Relaxed point defects in Cu2O (Pn-3m)

Each is one defect in a periodic cell, named by the atoms that it adds and removes. Nearby atoms may have rearranged, and its site needn't be the most stable one. Unless it was free, the lattice is the bulk crystal's, which may come from another functional.

Ge in place of one O atom (Cu36GeO17, charge -2), loosely relaxed in r2SCAN:
54
Lattice="0 -4.2457 -8.4914 -8.4914 0 4.2457 -4.2457 8.4914 0" pbc="T T T"
O -3.26 0.971 -7.505
O -3.023 -2.882 -7.179
Cu -2.187 -0.019 -6.357
Cu -4.331 2.071 -6.389
Cu -4.339 -1.972 -6.257
Cu -6.298 4.28 -6.291
O -1.102 -1.053 -5.284
O -5.541 -1.007 -5.259
O -9.435 3.1 -5.315
O -5.4 3.067 -5.198
Cu -3.957 4.487 -5.211
Cu -7.016 -2.094 -4.495
Cu -2.242 -2.106 -4.269
Cu -8.623 -0.087 -4.346
Cu -10.597 2.014 -4.325
Cu -4.359 -0.064 -4.175
Cu -6.407 1.963 -4.164
Cu -2.044 1.874 -4.096
Cu -9.519 4.542 -3.939
Cu -12.287 4.309 -3.694
O -7.618 5.27 -3.338
O -7.438 0.796 -3.176
O -3.196 0.874 -3.059
Cu -8.801 -2.037 -2.595
Cu -6.567 4.202 -2.286
Ge -10.85 5.676 -2.3
Cu -10.649 3.298 -2.151
Cu -4.302 2.005 -2.102
Cu -4.173 6.507 -2.132
Cu -6.215 -0.099 -2.025
Cu -1.945 0.001 -1.982
Cu -8.355 1.861 -1.991
Cu -8.259 6.446 -2.015
O -5.419 3.198 -1.228
O -4.925 7.677 -0.893
O -4.938 -0.875 -0.825
O -9.311 2.872 -0.794
Cu -4.33 4.25 -0.166
Cu -2.188 2.303 -0.058
Cu -8.461 -0.046 0.044
Cu -6.359 2.127 -0.034
Cu -8.337 4.231 -0.022
Cu -6.12 6.575 -0.022
Cu -10.468 6.541 0.129
Cu -3.985 0.253 0.224
O -11.866 5.447 0.831
O -7.292 5.461 0.876
O -7.368 1.055 1.1
Cu -10.836 4.373 1.885
Cu -8.565 2.157 2.016
Cu -8.346 6.435 2.037
Cu -6.393 4.353 2.052
Cu -6.29 -0.032 2.16
O -9.756 3.289 2.905

Ge in place of one O atom (Cu36GeO17), loosely relaxed in r2SCAN:
54
Lattice="0 -4.2457 -8.4914 -8.4914 0 4.2457 -4.2457 8.4914 0" pbc="T T T"
O -3.153 1.054 -7.493
Cu -4.268 2.031 -6.387
Cu -4.165 -2.117 -6.314
Cu -6.219 4.26 -6.313
Cu -2.204 0.104 -6.219
O -9.358 2.943 -5.481
O -5.363 2.995 -5.263
O -5.272 -1.118 -5.206
O -1.235 -0.888 -5.007
Cu -6.139 -2.691 -4.478
Cu -8.575 0.069 -4.369
Cu -10.527 2.011 -4.372
Cu -12.081 4.101 -4.421
Cu -2.21 2.204 -4.341
Cu -8.476 4.11 -4.335
Cu -4.172 -0.036 -4.176
Cu -6.475 2.015 -4.18
Cu -4.293 4.05 -4.151
Cu -2.29 -2.033 -4.042
Ge -8.187 -2.287 -3.402
O -7.581 5.225 -3.16
O -7.599 1.046 -3.092
O -3.047 1.038 -3.148
Cu -4.159 2.129 -2.166
Cu -8.717 2.203 -2.162
Cu -10.973 4.688 -2.248
Cu -4.364 -2.119 -2.144
Cu -6.437 0.049 -2.052
Cu -6.444 4.2 -2.138
Cu -1.977 0.063 -1.978
Cu -4.269 6.431 -2.02
O -9.873 3.362 -1.29
Cu -8.448 -2.323 -1.175
O -5.282 3.174 -1.142
O -5.209 -0.907 -1.04
O -5.198 7.503 -0.836
Cu -8.662 4.248 -0.204
Cu -2.111 2.202 -0.112
Cu -4.037 0.08 0
Cu -6.269 2.111 -0.01
Cu -4.241 4.225 -0.036
Cu -6.256 6.272 0.028
Cu -10.496 6.423 -0.005
Cu -8.53 0.148 0.161
O -7.336 5.016 0.851
O -11.84 5.468 0.933
O -7.266 1.072 1.12
O -3.008 1.134 1.125
Cu -10.726 4.31 1.845
Cu -8.357 6.093 1.937
Cu -6.171 -0.132 2.024
Cu -6.294 4.077 2.067
Cu -8.316 1.985 2.439
O -9.664 3.307 2.929

Ge in place of one O atom (Cu36GeO17, charge +2), loosely relaxed in r2SCAN:
54
Lattice="0 -4.2457 -8.4914 -8.4914 0 4.2457 -4.2457 8.4914 0" pbc="T T T"
O -3.232 0.888 -7.465
Cu -4.309 2.023 -6.495
Cu -4.333 -2.088 -6.351
Cu -6.271 4.363 -6.439
Cu -2.102 -0.05 -6.334
O -5.251 3.198 -5.44
O -5.474 -1.074 -5.324
O -0.961 -1.073 -5.303
O -9.603 3.14 -5.228
Cu -8.572 0.079 -4.359
Cu -6.349 2.194 -4.353
Cu -4.201 4.304 -4.416
Cu -2.132 -2.066 -4.274
Cu -6.834 -1.878 -4.25
Cu -10.698 2.019 -4.262
Cu -8.438 -3.684 -4.182
Cu -4.354 -0.078 -4.244
Cu -8.592 4.282 -4.198
Cu -1.971 1.836 -3.972
O -7.421 1.099 -3.337
O -7.506 5.399 -3.216
O -3.247 0.854 -3.092
Cu -8.593 -1.92 -2.546
Ge -10.95 5.164 -2.371
Cu -4.374 -2.08 -2.158
Cu -6.385 0.025 -2.236
Cu -4.302 2.042 -2.163
Cu -6.452 4.283 -2.201
Cu -4.206 6.519 -2.123
Cu -2.05 -0.01 -1.973
Cu -8.261 1.975 -1.959
Cu -10.599 2.979 -1.979
O -5.385 3.171 -1.206
O -5.315 -0.938 -1.058
O -5.045 7.631 -0.905
O -9.211 2.827 -0.638
Cu -4.332 4.221 -0.132
Cu -10.683 6.471 -0.087
Cu -4.148 0.064 -0.035
Cu -6.331 2.134 0.005
Cu -2.135 2.206 -0.016
Cu -6.228 6.562 0.015
Cu -8.431 -0.007 0.078
Cu -8.334 4.233 0.124
O -11.765 5.418 0.96
O -7.367 5.517 1.01
O -7.363 1.097 1.138
O -3.183 1.172 1.094
Cu -10.725 4.356 2.035
Cu -6.391 4.338 2.066
Cu -8.484 6.457 2.129
Cu -6.376 0.037 2.248
Cu -8.471 2.189 2.151
O -9.669 3.282 3.072

Ge in place of one O atom (Cu36GeO17, charge -1, atomic moments summing to 0.9 μB), loosely relaxed in r2SCAN:
54
Lattice="0 -4.2457 -8.4914 -8.4914 0 4.2457 -4.2457 8.4914 0" pbc="T T T"
O -3.256 0.957 -7.484
O -3.013 -2.912 -7.194
Cu -2.168 -0.049 -6.364
Cu -4.333 2.046 -6.372
Cu -4.327 -2 -6.261
Cu -6.285 4.276 -6.294
O -5.551 -1.052 -5.269
O -1.073 -1.098 -5.304
O -9.479 3.102 -5.308
O -5.367 3.089 -5.209
Cu -3.928 4.494 -5.136
Cu -7.025 -2.081 -4.474
Cu -8.623 -0.057 -4.361
Cu -2.235 -2.12 -4.28
Cu -10.62 1.999 -4.325
Cu -4.373 -0.094 -4.187
Cu -6.401 1.976 -4.2
Cu -2.046 1.866 -4.105
Cu -9.42 4.536 -3.94
Cu -12.304 4.288 -3.699
O -7.614 5.28 -3.313
O -7.425 0.815 -3.203
O -3.209 0.861 -3.085
Cu -8.755 -2.006 -2.62
Cu -6.554 4.212 -2.26
Ge -10.818 5.665 -2.305
Cu -10.649 3.301 -2.158
Cu -4.204 6.508 -2.15
Cu -4.303 2.001 -2.122
Cu -6.226 -0.084 -2.032
Cu -1.97 -0.009 -1.989
Cu -8.346 1.865 -2.008
Cu -8.29 6.464 -2.022
O -5.407 3.187 -1.225
O -4.943 7.675 -0.897
O -4.98 -0.883 -0.821
O -9.313 2.862 -0.807
Cu -2.177 2.293 -0.059
Cu -4.328 4.237 -0.15
Cu -8.46 -0.059 0.033
Cu -6.358 2.121 -0.032
Cu -8.335 4.21 -0.009
Cu -6.134 6.566 -0.022
Cu -10.521 6.552 0.123
Cu -3.998 0.24 0.209
O -11.882 5.433 0.829
O -7.31 5.462 0.893
O -7.384 1.057 1.099
Cu -10.84 4.364 1.881
Cu -8.575 2.168 2.013
Cu -6.405 4.331 2.052
Cu -8.376 6.432 2.052
Cu -6.308 -0.027 2.157
O -9.757 3.298 2.914

Ge in place of one O atom (Cu36GeO17, charge +1, atomic moments summing to 0.9 μB), loosely relaxed in r2SCAN:
54
Lattice="0 -4.2457 -8.4914 -8.4914 0 4.2457 -4.2457 8.4914 0" pbc="T T T"
O -3.25 0.912 -7.484
O -3.038 -3.009 -7.259
Cu -2.128 -0.09 -6.394
Cu -4.314 2.015 -6.433
Cu -4.3 -2.078 -6.284
Cu -6.236 4.306 -6.311
O -0.967 -1.114 -5.38
O -5.52 -1.101 -5.315
O -5.276 3.106 -5.292
O -9.565 3.156 -5.248
Cu -6.979 -1.99 -4.429
Cu -8.636 0.009 -4.406
Cu -2.108 -2.096 -4.308
Cu -10.702 2.037 -4.298
Cu -6.381 2.053 -4.262
Cu -4.237 4.301 -4.332
Cu -4.38 -0.098 -4.246
Cu -8.592 4.295 -4.159
Cu -2.039 1.886 -4.115
Cu -12.355 4.348 -3.826
O -7.469 0.93 -3.285
O -3.23 0.868 -3.154
O -7.468 5.41 -3.201
Cu -8.634 -1.983 -2.657
Ge -10.769 5.51 -2.346
Cu -6.341 -0.079 -2.174
Cu -4.288 2.036 -2.187
Cu -6.448 4.261 -2.194
Cu -10.702 3.242 -2.139
Cu -4.241 6.572 -2.088
Cu -4.135 -1.956 -2.044
Cu -2.049 0.023 -1.988
Cu -8.368 1.928 -2.021
O -5.39 3.134 -1.199
O -5.142 -0.83 -0.935
O -5.069 7.692 -0.865
O -9.335 2.915 -0.811
Cu -4.349 4.195 -0.115
Cu -8.456 -0.027 0.006
Cu -6.374 2.109 -0.013
Cu -2.149 2.224 -0.048
Cu -8.377 4.231 0.048
Cu -10.603 6.609 0.02
Cu -6.241 6.568 0.01
Cu -4.064 0.214 0.1
O -11.801 5.529 0.939
O -7.38 5.476 0.974
O -7.415 1.068 1.11
Cu -8.565 2.177 2.047
Cu -6.417 4.301 2.045
Cu -10.789 4.405 1.976
Cu -8.465 6.444 2.114
Cu -6.363 0.031 2.21
O -9.75 3.272 2.964
